Relaxed structures from a DFT study of an adlayer of acac on Ni-terminated δ-Ni2Si(100) (axes b < a < c)

They can include metastable forms and reference structures, such as a clean host or a free molecule. Learned potentials proposed many of the starting structures, and made any amorphous part.

A slab (C5H7Ni72O2Si36), relaxed in rev-vdW-DF2 with the first 48 atoms held:
122
Lattice="13.1821 0 0 -5.6624 11.904 0 0 0 27.5" pbc="T T F"
Ni -0.02 1.707 6
Ni 10.021 3.691 6
Ni 6.881 5.675 6
Ni 3.74 7.659 6
Ni 0.599 9.643 6
Ni -2.542 11.627 6
Ni 4.464 1.849 6.646
Ni 1.323 3.833 6.646
Ni -1.818 5.817 6.646
Ni 8.223 7.801 6.646
Ni 5.083 9.785 6.646
Ni 1.942 11.769 6.646
Si 8.826 1.8 6.872
Si 5.686 3.784 6.872
Si 2.545 5.768 6.872
Si -0.596 7.752 6.872
Si -3.737 9.736 6.872
Si 6.305 11.72 6.872
Si 2.235 1.8 7.232
Si -0.905 3.784 7.232
Si 9.136 5.768 7.232
Si 5.995 7.752 7.232
Si 2.854 9.736 7.232
Si -0.286 11.72 7.232
Ni 11.055 1.849 7.459
Ni 7.914 3.833 7.459
Ni 4.773 5.817 7.459
Ni 1.632 7.801 7.459
Ni -1.508 9.785 7.459
Ni -4.649 11.769 7.459
Ni 6.571 1.707 8.104
Ni 3.43 3.691 8.104
Ni 0.289 5.675 8.104
Ni -2.851 7.659 8.104
Ni 7.19 9.643 8.104
Ni 4.049 11.627 8.104
Ni 3.47 0.277 8.508
Ni 0.33 2.261 8.508
Ni 10.371 4.245 8.508
Ni 7.23 6.229 8.508
Ni 4.09 8.213 8.508
Ni 0.949 10.197 8.508
Ni 12.169 0.135 9.154
Ni 9.028 2.119 9.154
Ni 5.887 4.103 9.154
Ni 2.747 6.087 9.154
Ni -0.394 8.071 9.154
Ni -3.535 10.055 9.154
Si 1.529 4.137 9.3
Si -1.622 6.143 9.347
Si 7.807 0.188 9.354
Si 4.662 2.166 9.355
Si 8.425 8.12 9.355
Si 5.284 10.106 9.356
Si 1.191 0.14 9.772
Si 11.238 2.124 9.796
Si 8.094 4.11 9.785
Si 4.959 6.099 9.773
Si 1.798 8.087 9.78
Si -1.338 10.07 9.793
Ni 5.557 0.11 9.914
Ni 2.419 2.078 9.941
Ni -0.72 4.076 9.875
Ni 9.322 6.058 9.919
Ni 6.172 8.034 9.926
Ni 3.038 10.029 9.921
Ni 10.037 0.241 10.54
Ni 6.881 2.222 10.537
Ni -2.528 8.172 10.541
Ni 7.495 10.122 10.513
Ni 3.774 4.191 10.569
Ni 0.588 6.17 10.584
Ni 10.061 3.749 11.037
Ni 6.934 5.727 11.029
Ni 3.771 7.734 11.026
Ni 0.628 9.721 11.027
Ni 0.03 1.754 11.073
Ni -2.504 11.701 11.071
Ni 1.343 3.773 11.516
Ni 4.397 1.873 11.604
Ni -1.797 5.776 11.588
Ni 8.213 7.772 11.587
Ni 5.072 9.777 11.59
Ni 1.92 11.756 11.583
Si 2.529 5.766 11.98
Ni -4.696 11.68 12.12
Ni 11.03 1.827 12.218
Si -0.878 3.756 12.167
Ni 7.899 3.802 12.202
Si 9.147 5.742 12.246
Ni 4.795 5.834 12.183
Ni 1.602 7.813 12.186
Ni -1.512 9.746 12.212
Si -0.321 11.735 12.234
Si 8.772 1.721 12.311
Si 5.638 3.721 12.272
Si -0.645 7.647 12.288
Si 5.999 7.764 12.262
Si -3.769 9.639 12.3
Si 2.848 9.74 12.252
Si 6.243 11.651 12.318
Si 2.193 1.725 12.399
Ni 6.535 1.677 12.893
Ni -2.867 7.602 12.902
Ni 7.175 9.61 12.902
Ni 4.016 11.595 12.915
Ni 3.394 3.806 12.952
Ni 0.385 5.576 12.995
O 2.18 1.687 14.133
C 2.982 2.704 14.649
H 0.069 2.448 14.793
C 2.467 4.011 14.794
C 1.035 4.412 14.841
H 4.721 1.451 14.896
O 0.747 5.662 14.893
H -0.996 3.837 15.246
C 0.012 3.409 15.317
H 3.111 4.735 15.307
C 4.147 2.205 15.455
H 4.813 3.026 15.752
H 3.755 1.721 16.367
H 0.233 3.208 16.382

A slab (C5H7Ni72O2Si36), relaxed in rev-vdW-DF2 with the first 48 atoms held:
122
Lattice="13.1821 0 0 -5.6624 11.904 0 0 0 27.5" pbc="T T F"
Ni -0.02 1.707 6
Ni 10.021 3.691 6
Ni 6.881 5.675 6
Ni 3.74 7.659 6
Ni 0.599 9.643 6
Ni -2.542 11.627 6
Ni 4.464 1.849 6.646
Ni 1.323 3.833 6.646
Ni -1.818 5.817 6.646
Ni 8.223 7.801 6.646
Ni 5.083 9.785 6.646
Ni 1.942 11.769 6.646
Si 8.826 1.8 6.872
Si 5.686 3.784 6.872
Si 2.545 5.768 6.872
Si -0.596 7.752 6.872
Si -3.737 9.736 6.872
Si 6.305 11.72 6.872
Si 2.235 1.8 7.232
Si -0.905 3.784 7.232
Si 9.136 5.768 7.232
Si 5.995 7.752 7.232
Si 2.854 9.736 7.232
Si -0.286 11.72 7.232
Ni 11.055 1.849 7.459
Ni 7.914 3.833 7.459
Ni 4.773 5.817 7.459
Ni 1.632 7.801 7.459
Ni -1.508 9.785 7.459
Ni -4.649 11.769 7.459
Ni 6.571 1.707 8.104
Ni 3.43 3.691 8.104
Ni 0.289 5.675 8.104
Ni -2.851 7.659 8.104
Ni 7.19 9.643 8.104
Ni 4.049 11.627 8.104
Ni 3.47 0.277 8.508
Ni 0.33 2.261 8.508
Ni 10.371 4.245 8.508
Ni 7.23 6.229 8.508
Ni 4.09 8.213 8.508
Ni 0.949 10.197 8.508
Ni 12.169 0.135 9.154
Ni 9.028 2.119 9.154
Ni 5.887 4.103 9.154
Ni 2.747 6.087 9.154
Ni -0.394 8.071 9.154
Ni -3.535 10.055 9.154
Si -1.614 6.123 9.283
Si 8.421 8.127 9.341
Si 7.807 0.184 9.355
Si 4.669 2.168 9.353
Si 1.518 4.15 9.374
Si 5.285 10.106 9.356
Si 1.183 0.15 9.795
Si 11.233 2.127 9.775
Si 8.097 4.109 9.794
Si 4.957 6.095 9.779
Si 1.817 8.084 9.772
Si -1.339 10.069 9.776
Ni 5.56 0.106 9.925
Ni 2.417 2.094 9.915
Ni -0.728 4.068 9.939
Ni 9.322 6.063 9.877
Ni 6.181 8.044 9.918
Ni 3.034 10.018 9.93
Ni 10.021 0.212 10.518
Ni 6.897 2.224 10.538
Ni 3.741 4.206 10.532
Ni 7.514 10.157 10.54
Ni 0.635 6.178 10.584
Ni -2.553 8.164 10.577
Ni 6.928 5.73 11.026
Ni 3.799 7.705 11.029
Ni 0.63 9.71 11.031
Ni -2.512 11.695 11.026
Ni 0.017 1.768 11.065
Ni 10.076 3.759 11.074
Ni -1.786 5.806 11.503
Ni 4.446 1.827 11.584
Ni 1.214 3.83 11.629
Ni 8.229 7.763 11.573
Ni 5.077 9.759 11.589
Ni 1.936 11.757 11.587
Si -0.603 7.732 12.022
Ni 11.024 1.776 12.131
Si 2.207 1.802 12.227
Ni 7.886 3.804 12.216
Si 2.535 5.696 12.177
Si 9.147 5.734 12.179
Ni 4.785 5.777 12.201
Si 6.005 7.728 12.246
Ni 1.667 7.815 12.186
Ni -1.536 9.784 12.185
Ni -4.651 11.724 12.218
Si 8.776 1.731 12.304
Si 5.631 3.688 12.322
Si -3.785 9.625 12.302
Si 2.864 9.749 12.267
Si 6.274 11.624 12.304
Si -0.29 11.711 12.257
Si -1.038 3.796 12.406
Ni 6.547 1.662 12.914
Ni 3.389 3.659 12.878
Ni 7.176 9.583 12.906
Ni 4.039 11.597 12.903
Ni 0.39 5.754 13.008
Ni -2.836 7.572 12.965
O -1.284 3.977 14.122
C -0.149 4.588 14.635
H 0.931 2.719 14.702
O -2.312 6.808 14.674
C -0.091 5.963 15.002
C -1.107 6.991 15.025
H -1.352 9.119 15.196
C 0.792 3.623 15.307
H 0.351 8.57 15.365
H 1.77 4.079 15.516
H 0.825 6.236 15.536
C -0.697 8.329 15.588
H 0.335 3.318 16.266
H -0.816 8.295 16.685

A slab (C5H7Ni72O2Si36), relaxed in rev-vdW-DF2 with the first 48 atoms held:
122
Lattice="13.1821 0 0 -5.6624 11.904 0 0 0 27.5" pbc="T T F"
Ni -0.02 1.707 6
Ni 10.021 3.691 6
Ni 6.881 5.675 6
Ni 3.74 7.659 6
Ni 0.599 9.643 6
Ni -2.542 11.627 6
Ni 4.464 1.849 6.646
Ni 1.323 3.833 6.646
Ni -1.818 5.817 6.646
Ni 8.223 7.801 6.646
Ni 5.083 9.785 6.646
Ni 1.942 11.769 6.646
Si 8.826 1.8 6.872
Si 5.686 3.784 6.872
Si 2.545 5.768 6.872
Si -0.596 7.752 6.872
Si -3.737 9.736 6.872
Si 6.305 11.72 6.872
Si 2.235 1.8 7.232
Si -0.905 3.784 7.232
Si 9.136 5.768 7.232
Si 5.995 7.752 7.232
Si 2.854 9.736 7.232
Si -0.286 11.72 7.232
Ni 11.055 1.849 7.459
Ni 7.914 3.833 7.459
Ni 4.773 5.817 7.459
Ni 1.632 7.801 7.459
Ni -1.508 9.785 7.459
Ni -4.649 11.769 7.459
Ni 6.571 1.707 8.104
Ni 3.43 3.691 8.104
Ni 0.289 5.675 8.104
Ni -2.851 7.659 8.104
Ni 7.19 9.643 8.104
Ni 4.049 11.627 8.104
Ni 3.47 0.277 8.508
Ni 0.33 2.261 8.508
Ni 10.371 4.245 8.508
Ni 7.23 6.229 8.508
Ni 4.09 8.213 8.508
Ni 0.949 10.197 8.508
Ni 12.169 0.135 9.154
Ni 9.028 2.119 9.154
Ni 5.887 4.103 9.154
Ni 2.747 6.087 9.154
Ni -0.394 8.071 9.154
Ni -3.535 10.055 9.154
Si 1.523 4.149 9.337
Si -1.614 6.123 9.332
Si 8.416 8.12 9.332
Si 7.805 0.184 9.358
Si 4.668 2.173 9.354
Si 5.282 10.105 9.356
Si 1.187 0.152 9.784
Si 11.229 2.128 9.772
Si 8.101 4.109 9.798
Si 4.952 6.097 9.787
Si 1.816 8.079 9.774
Si -1.339 10.075 9.772
Ni 5.559 0.111 9.926
Ni 2.42 2.095 9.913
Ni -0.717 4.066 9.945
Ni 9.321 6.055 9.906
Ni 6.178 8.043 9.923
Ni 3.03 10.014 9.928
Ni 10.011 0.197 10.509
Ni 6.902 2.228 10.544
Ni 3.752 4.208 10.532
Ni 7.512 10.163 10.535
Ni 0.629 6.176 10.569
Ni -2.553 8.155 10.566
Ni 0.022 1.79 11.049
Ni 6.924 5.733 11.033
Ni 3.774 7.704 11.04
Ni 0.635 9.711 11.025
Ni -2.52 11.707 11.029
Ni 10.076 3.741 11.082
Ni 4.445 1.839 11.583
Ni 1.306 3.872 11.579
Ni -1.813 5.74 11.556
Ni 8.235 7.778 11.569
Ni 5.068 9.748 11.59
Ni 1.924 11.756 11.592
Si -0.637 7.73 11.961
Ni 11 1.744 12.112
Si 2.207 1.823 12.241
Ni 7.9 3.819 12.223
Ni 4.765 5.787 12.2
Si 9.139 5.782 12.227
Ni 1.623 7.805 12.2
Si -3.793 9.672 12.226
Ni -1.528 9.801 12.166
Ni -4.67 11.754 12.208
Si 8.759 1.728 12.315
Si 5.641 3.711 12.301
Si 2.509 5.716 12.309
Si 6.007 7.724 12.253
Si 2.847 9.732 12.263
Si 6.26 11.612 12.306
Si -0.295 11.731 12.258
Si -0.862 3.614 12.381
Ni 6.537 1.679 12.918
Ni 3.409 3.666 12.898
Ni 7.179 9.587 12.9
Ni 4.021 11.584 12.899
Ni 0.234 5.731 12.952
Ni -2.831 7.67 12.992
O -0.675 3.441 14.105
H -2.04 5.44 14.185
C -0.155 4.612 14.646
C -1.054 5.702 14.588
O -2.015 7.803 14.767
H 1.691 3.671 15.165
C -1.087 7.029 15.154
C 0.98 4.389 15.597
H 0.884 7.641 15.689
H 1.51 5.316 15.841
C -0.108 7.545 16.163
H 0.58 3.95 16.53
H -0.428 8.534 16.51
H -0.006 6.859 17.015

A slab (C5H7Ni72O2Si36), relaxed in rev-vdW-DF2 with the first 48 atoms held:
122
Lattice="13.1821 0 0 -5.6624 11.904 0 0 0 27.5" pbc="T T F"
Ni -0.02 1.707 6
Ni 10.021 3.691 6
Ni 6.881 5.675 6
Ni 3.74 7.659 6
Ni 0.599 9.643 6
Ni -2.542 11.627 6
Ni 4.464 1.849 6.646
Ni 1.323 3.833 6.646
Ni -1.818 5.817 6.646
Ni 8.223 7.801 6.646
Ni 5.083 9.785 6.646
Ni 1.942 11.769 6.646
Si 8.826 1.8 6.872
Si 5.686 3.784 6.872
Si 2.545 5.768 6.872
Si -0.596 7.752 6.872
Si -3.737 9.736 6.872
Si 6.305 11.72 6.872
Si 2.235 1.8 7.232
Si -0.905 3.784 7.232
Si 9.136 5.768 7.232
Si 5.995 7.752 7.232
Si 2.854 9.736 7.232
Si -0.286 11.72 7.232
Ni 11.055 1.849 7.459
Ni 7.914 3.833 7.459
Ni 4.773 5.817 7.459
Ni 1.632 7.801 7.459
Ni -1.508 9.785 7.459
Ni -4.649 11.769 7.459
Ni 6.571 1.707 8.104
Ni 3.43 3.691 8.104
Ni 0.289 5.675 8.104
Ni -2.851 7.659 8.104
Ni 7.19 9.643 8.104
Ni 4.049 11.627 8.104
Ni 3.47 0.277 8.508
Ni 0.33 2.261 8.508
Ni 10.371 4.245 8.508
Ni 7.23 6.229 8.508
Ni 4.09 8.213 8.508
Ni 0.949 10.197 8.508
Ni 12.169 0.135 9.154
Ni 9.028 2.119 9.154
Ni 5.887 4.103 9.154
Ni 2.747 6.087 9.154
Ni -0.394 8.071 9.154
Ni -3.535 10.055 9.154
Si 4.675 2.155 9.344
Si 1.523 4.146 9.281
Si -1.626 6.144 9.315
Si 7.811 0.187 9.367
Si 8.418 8.125 9.356
Si 5.286 10.109 9.362
Si 1.826 8.106 9.707
Si 1.188 0.145 9.793
Si 11.237 2.136 9.788
Si 8.09 4.109 9.787
Si 4.956 6.102 9.779
Si -1.316 10.066 9.794
Ni 5.563 0.094 9.934
Ni 2.421 2.089 9.893
Ni -0.716 4.098 9.888
Ni 9.312 6.06 9.912
Ni 6.172 8.041 9.934
Ni 3.041 10.028 9.94
Ni 10.036 0.243 10.541
Ni 6.896 2.21 10.539
Ni -2.547 8.184 10.522
Ni 7.512 10.159 10.541
Ni 3.784 4.158 10.562
Ni 0.628 6.289 10.64
Ni 10.056 3.741 11.041
Ni 6.933 5.724 11.036
Ni -2.506 11.689 11.041
Ni 0.011 1.772 11.062
Ni 3.682 7.704 11.051
Ni 0.67 9.53 11.108
Ni 1.288 3.842 11.495
Ni -1.829 5.791 11.536
Ni 4.434 1.843 11.586
Ni 8.211 7.778 11.59
Ni 5.064 9.748 11.59
Ni 1.902 11.702 11.591
Si 2.526 5.724 11.926
Si -0.634 7.685 12.13
Si 2.221 1.815 12.204
Ni 11.023 1.81 12.22
Si -0.937 3.759 12.201
Ni 7.898 3.788 12.205
Si 9.134 5.745 12.245
Ni 4.781 5.803 12.165
Ni -1.535 9.761 12.194
Ni -4.669 11.746 12.211
Si 8.761 1.69 12.294
Si 5.634 3.699 12.284
Si 5.985 7.745 12.269
Si -3.791 9.656 12.309
Si 2.844 9.688 12.267
Si 6.249 11.634 12.315
Si -0.311 11.696 12.261
Ni 1.655 7.711 12.664
Ni 6.535 1.654 12.898
Ni -2.852 7.605 12.876
Ni 7.165 9.604 12.914
Ni 4.014 11.568 12.902
Ni 3.371 3.726 12.964
Ni 0.203 5.593 13.01
O 1.863 7.296 14.541
O 2.8 4.386 14.706
H 0.196 2.553 14.928
C 0.778 6.704 14.942
C 1.579 4.223 15.012
C 0.588 5.276 15.02
H -0.328 8.552 15.096
H 1.893 2.117 15.326
C 1.104 2.865 15.469
H -0.355 4.981 15.49
H -1.26 7.108 15.624
C -0.267 7.578 15.6
H 0.844 2.915 16.539
H 0.057 7.756 16.64

A slab (C5H7Ni72O2Si36), relaxed in rev-vdW-DF2 with the first 48 atoms held:
122
Lattice="13.1821 0 0 -5.6624 11.904 0 0 0 27.5" pbc="T T F"
Ni -0.02 1.707 6
Ni 10.021 3.691 6
Ni 6.881 5.675 6
Ni 3.74 7.659 6
Ni 0.599 9.643 6
Ni -2.542 11.627 6
Ni 4.464 1.849 6.646
Ni 1.323 3.833 6.646
Ni -1.818 5.817 6.646
Ni 8.223 7.801 6.646
Ni 5.083 9.785 6.646
Ni 1.942 11.769 6.646
Si 8.826 1.8 6.872
Si 5.686 3.784 6.872
Si 2.545 5.768 6.872
Si -0.596 7.752 6.872
Si -3.737 9.736 6.872
Si 6.305 11.72 6.872
Si 2.235 1.8 7.232
Si -0.905 3.784 7.232
Si 9.136 5.768 7.232
Si 5.995 7.752 7.232
Si 2.854 9.736 7.232
Si -0.286 11.72 7.232
Ni 11.055 1.849 7.459
Ni 7.914 3.833 7.459
Ni 4.773 5.817 7.459
Ni 1.632 7.801 7.459
Ni -1.508 9.785 7.459
Ni -4.649 11.769 7.459
Ni 6.571 1.707 8.104
Ni 3.43 3.691 8.104
Ni 0.289 5.675 8.104
Ni -2.851 7.659 8.104
Ni 7.19 9.643 8.104
Ni 4.049 11.627 8.104
Ni 3.47 0.277 8.508
Ni 0.33 2.261 8.508
Ni 10.371 4.245 8.508
Ni 7.23 6.229 8.508
Ni 4.09 8.213 8.508
Ni 0.949 10.197 8.508
Ni 12.169 0.135 9.154
Ni 9.028 2.119 9.154
Ni 5.887 4.103 9.154
Ni 2.747 6.087 9.154
Ni -0.394 8.071 9.154
Ni -3.535 10.055 9.154
Si 4.675 2.167 9.342
Si 1.522 4.148 9.268
Si -1.629 6.144 9.344
Si 7.809 0.182 9.363
Si 8.429 8.125 9.355
Si 5.286 10.11 9.362
Si 4.967 6.117 9.729
Si 1.196 0.152 9.788
Si 11.227 2.124 9.794
Si 8.083 4.119 9.793
Si 1.809 8.08 9.785
Si -1.332 10.061 9.791
Ni 5.558 0.103 9.924
Ni 2.435 2.103 9.9
Ni -0.729 4.076 9.874
Ni 9.31 6.054 9.926
Ni 6.181 8.047 9.921
Ni 3.037 10.018 9.935
Ni 10.035 0.232 10.541
Ni 6.901 2.21 10.532
Ni -2.532 8.166 10.538
Ni 7.515 10.157 10.535
Ni 3.845 4.263 10.626
Ni 0.562 6.187 10.576
Ni 10.047 3.74 11.044
Ni 0.631 9.694 11.038
Ni -2.509 11.674 11.045
Ni 0.01 1.748 11.06
Ni 6.808 5.698 11.072
Ni 3.797 7.626 11.05
Ni 1.305 3.802 11.464
Ni 4.421 1.847 11.573
Ni -1.819 5.781 11.581
Ni 8.204 7.748 11.579
Ni 5.055 9.745 11.59
Ni 1.916 11.739 11.595
Si 2.52 5.707 11.972
Si 2.21 1.78 12.225
Ni 11.027 1.807 12.217
Si 5.614 3.713 12.226
Si -0.916 3.755 12.171
Ni 7.884 3.798 12.204
Si 5.992 7.73 12.231
Ni 1.617 7.776 12.191
Ni -1.524 9.735 12.206
Ni -4.672 11.724 12.208
Si 8.764 1.712 12.318
Si 9.124 5.733 12.253
Si -0.642 7.639 12.323
Si -3.787 9.639 12.297
Si 2.844 9.708 12.268
Si 6.247 11.626 12.318
Si -0.319 11.712 12.25
Ni 4.774 5.81 12.62
Ni 6.518 1.675 12.892
Ni -2.879 7.599 12.899
Ni 7.168 9.589 12.897
Ni 4.015 11.576 12.91
Ni 3.318 3.677 12.973
Ni 0.333 5.584 12.981
O 4.473 6.244 14.53
O 0.636 4.778 14.737
C 2.979 4.422 14.87
C 3.383 5.822 15.012
H 1.927 7.351 14.999
H 0.491 2.193 15.106
C 1.612 4.024 15.065
H 3.761 3.729 15.226
C 1.265 2.705 15.698
H 2.138 2.051 15.816
C 2.546 6.819 15.75
H 3.207 7.564 16.213
H 1.865 6.366 16.479
H 0.831 2.905 16.692

A slab (C10H14Ni72O4Si36), relaxed in rev-vdW-DF2 with the first 48 atoms held:
136
Lattice="13.1821 0 0 -5.6624 11.904 0 0 0 27.5" pbc="T T F"
Ni -0.02 1.707 6
Ni 10.021 3.691 6
Ni 6.881 5.675 6
Ni 3.74 7.659 6
Ni 0.599 9.643 6
Ni -2.542 11.627 6
Ni 4.464 1.849 6.646
Ni 1.323 3.833 6.646
Ni -1.818 5.817 6.646
Ni 8.223 7.801 6.646
Ni 5.083 9.785 6.646
Ni 1.942 11.769 6.646
Si 8.826 1.8 6.872
Si 5.686 3.784 6.872
Si 2.545 5.768 6.872
Si -0.596 7.752 6.872
Si -3.737 9.736 6.872
Si 6.305 11.72 6.872
Si 2.235 1.8 7.232
Si -0.905 3.784 7.232
Si 9.136 5.768 7.232
Si 5.995 7.752 7.232
Si 2.854 9.736 7.232
Si -0.286 11.72 7.232
Ni 11.055 1.849 7.459
Ni 7.914 3.833 7.459
Ni 4.773 5.817 7.459
Ni 1.632 7.801 7.459
Ni -1.508 9.785 7.459
Ni -4.649 11.769 7.459
Ni 6.571 1.707 8.104
Ni 3.43 3.691 8.104
Ni 0.289 5.675 8.104
Ni -2.851 7.659 8.104
Ni 7.19 9.643 8.104
Ni 4.049 11.627 8.104
Ni 3.47 0.277 8.508
Ni 0.33 2.261 8.508
Ni 10.371 4.245 8.508
Ni 7.23 6.229 8.508
Ni 4.09 8.213 8.508
Ni 0.949 10.197 8.508
Ni 12.169 0.135 9.154
Ni 9.028 2.119 9.154
Ni 5.887 4.103 9.154
Ni 2.747 6.087 9.154
Ni -0.394 8.071 9.154
Ni -3.535 10.055 9.154
Si 7.812 0.17 9.332
Si 1.524 4.138 9.275
Si -1.623 6.143 9.343
Si 5.279 10.099 9.328
Si 4.653 2.17 9.374
Si 8.428 8.122 9.353
Si 1.197 0.144 9.77
Si 11.242 2.129 9.777
Si 8.085 4.113 9.773
Si 4.952 6.103 9.777
Si 1.805 8.088 9.758
Si -1.332 10.067 9.802
Ni 5.561 0.112 9.878
Ni 2.415 2.089 9.934
Ni -0.725 4.074 9.878
Ni 9.321 6.062 9.916
Ni 6.176 8.039 9.909
Ni 3.042 10.014 9.946
Ni -2.524 8.181 10.545
Ni 7.492 10.134 10.515
Ni 10.044 0.234 10.57
Ni 6.855 2.196 10.581
Ni 3.781 4.192 10.588
Ni 0.574 6.154 10.552
Ni 10.063 3.766 11.014
Ni 6.937 5.75 11.014
Ni 0.051 1.779 11.056
Ni 3.782 7.75 11.062
Ni 0.64 9.719 11.056
Ni -2.488 11.698 11.053
Ni 1.359 3.84 11.494
Ni 4.373 1.848 11.641
Ni -1.81 5.794 11.579
Ni 8.216 7.788 11.587
Ni 5.06 9.825 11.568
Ni 1.961 11.687 11.561
Si 8.797 1.771 12.025
Si 2.557 5.749 12.018
Ni 1.58 7.771 12.1
Ni -4.655 11.7 12.123
Ni 11.064 1.873 12.193
Si 5.668 3.696 12.209
Si -0.873 3.783 12.186
Ni 7.911 3.837 12.178
Ni 4.823 5.825 12.196
Si 9.149 5.766 12.247
Si 5.986 7.795 12.232
Ni -1.51 9.76 12.24
Si -0.287 11.74 12.162
Si 6.283 11.684 12.229
Si -0.655 7.658 12.308
Si -3.764 9.641 12.319
Si 2.097 1.834 12.391
Si 2.894 9.639 12.435
Ni -2.867 7.611 12.917
Ni 7.177 9.631 12.886
Ni 6.612 1.667 12.966
Ni 3.52 3.767 13.019
Ni 0.318 5.613 12.959
Ni 4.058 11.699 12.954
O 1.756 2.042 14.09
O 3.05 9.515 14.177
H 0.519 10.408 14.49
C 2.906 2.595 14.637
H 3.897 0.689 14.672
O 0.844 4.908 14.687
C 3.845 10.554 14.654
H 5.656 9.383 14.804
C 3.261 11.828 14.849
O 7.04 1.364 14.869
C 7.482 0.177 14.954
C 3.026 3.963 15.013
C 2.06 5.037 15.03
H 2.052 7.189 15.019
H 9.54 0.713 15.295
C 3.782 1.578 15.306
C 5.07 10.107 15.397
C 0.885 10.975 15.365
H 3.614 6.482 15.539
H 4.774 1.971 15.556
H 3.95 4.186 15.555
C 2.522 6.365 15.575
H 5.707 10.959 15.669
H 0.017 11.418 15.869
H 1.388 10.247 16.015
H 3.271 1.262 16.235
H 4.751 9.595 16.323
H 2.192 6.437 16.626

A slab (C10H14Ni72O4Si36), relaxed in rev-vdW-DF2 with the first 48 atoms held:
136
Lattice="13.1821 0 0 -5.6624 11.904 0 0 0 27.5" pbc="T T F"
Ni -0.02 1.707 6
Ni 10.021 3.691 6
Ni 6.881 5.675 6
Ni 3.74 7.659 6
Ni 0.599 9.643 6
Ni -2.542 11.627 6
Ni 4.464 1.849 6.646
Ni 1.323 3.833 6.646
Ni -1.818 5.817 6.646
Ni 8.223 7.801 6.646
Ni 5.083 9.785 6.646
Ni 1.942 11.769 6.646
Si 8.826 1.8 6.872
Si 5.686 3.784 6.872
Si 2.545 5.768 6.872
Si -0.596 7.752 6.872
Si -3.737 9.736 6.872
Si 6.305 11.72 6.872
Si 2.235 1.8 7.232
Si -0.905 3.784 7.232
Si 9.136 5.768 7.232
Si 5.995 7.752 7.232
Si 2.854 9.736 7.232
Si -0.286 11.72 7.232
Ni 11.055 1.849 7.459
Ni 7.914 3.833 7.459
Ni 4.773 5.817 7.459
Ni 1.632 7.801 7.459
Ni -1.508 9.785 7.459
Ni -4.649 11.769 7.459
Ni 6.571 1.707 8.104
Ni 3.43 3.691 8.104
Ni 0.289 5.675 8.104
Ni -2.851 7.659 8.104
Ni 7.19 9.643 8.104
Ni 4.049 11.627 8.104
Ni 3.47 0.277 8.508
Ni 0.33 2.261 8.508
Ni 10.371 4.245 8.508
Ni 7.23 6.229 8.508
Ni 4.09 8.213 8.508
Ni 0.949 10.197 8.508
Ni 12.169 0.135 9.154
Ni 9.028 2.119 9.154
Ni 5.887 4.103 9.154
Ni 2.747 6.087 9.154
Ni -0.394 8.071 9.154
Ni -3.535 10.055 9.154
Si 7.807 0.168 9.281
Si 4.663 2.173 9.339
Si -1.615 6.12 9.281
Si 8.422 8.125 9.339
Si 1.516 4.15 9.383
Si 5.276 10.102 9.383
Si 1.194 0.144 9.783
Si 11.243 2.135 9.755
Si 8.09 4.115 9.782
Si 4.954 6.096 9.783
Si 1.821 8.088 9.755
Si -1.332 10.067 9.782
Ni 5.564 0.112 9.882
Ni 2.422 2.098 9.909
Ni 9.324 6.064 9.882
Ni 6.181 8.05 9.909
Ni -0.733 4.063 9.954
Ni 3.027 10.015 9.954
Ni 3.739 4.207 10.535
Ni 7.499 10.159 10.535
Ni 10.046 0.207 10.562
Ni 6.871 2.219 10.577
Ni 0.623 6.159 10.562
Ni -2.552 8.171 10.577
Ni 0.061 1.757 11.038
Ni 6.926 5.754 11.013
Ni 3.821 7.709 11.037
Ni -2.496 11.706 11.013
Ni 10.076 3.786 11.072
Ni 0.654 9.738 11.072
Ni -1.78 5.837 11.505
Ni 1.98 11.789 11.505
Ni 4.469 1.822 11.575
Ni 1.212 3.828 11.643
Ni 8.229 7.774 11.575
Ni 4.972 9.78 11.643
Si 8.831 1.804 12.012
Si -0.591 7.756 12.012
Ni 11.101 1.841 12.097
Ni 1.679 7.793 12.097
Si 2.229 1.8 12.224
Ni 7.882 3.844 12.195
Si 2.547 5.683 12.179
Ni 4.8 5.768 12.216
Si 9.159 5.758 12.19
Si 5.989 7.752 12.224
Ni -1.541 9.796 12.195
Si 6.307 11.635 12.179
Ni -4.622 11.72 12.216
Si -0.263 11.71 12.19
Si 5.636 3.666 12.328
Si -3.786 9.618 12.328
Si -1.037 3.865 12.45
Si 2.723 9.817 12.45
Ni 3.402 3.65 12.878
Ni 7.162 9.602 12.878
Ni 6.598 1.635 12.977
Ni 0.392 5.774 12.995
Ni -2.825 7.587 12.977
Ni 4.152 11.726 12.995
O -1.285 4.013 14.173
O 2.474 9.965 14.174
C -0.138 4.644 14.648
C 3.622 10.596 14.648
O 7.118 0.906 14.706
H 0.957 2.784 14.719
O -2.304 6.858 14.706
H 4.716 8.735 14.72
C 9.35 0.074 14.988
C 8.331 1.102 15.021
C -0.072 6.026 14.988
C -1.091 7.054 15.02
H 9.773 2.725 15.228
H 8.046 3.222 15.225
H 0.352 8.678 15.224
H -1.375 9.174 15.225
C 0.817 3.692 15.319
C 4.578 9.644 15.319
H 10.277 0.359 15.496
C 8.757 2.45 15.548
H 1.795 4.155 15.511
H 0.855 6.311 15.496
C -0.664 8.402 15.546
H 5.556 10.107 15.509
H 0.375 3.393 16.287
H 4.137 9.347 16.288
H -0.669 8.361 16.65
H 8.749 2.409 16.651
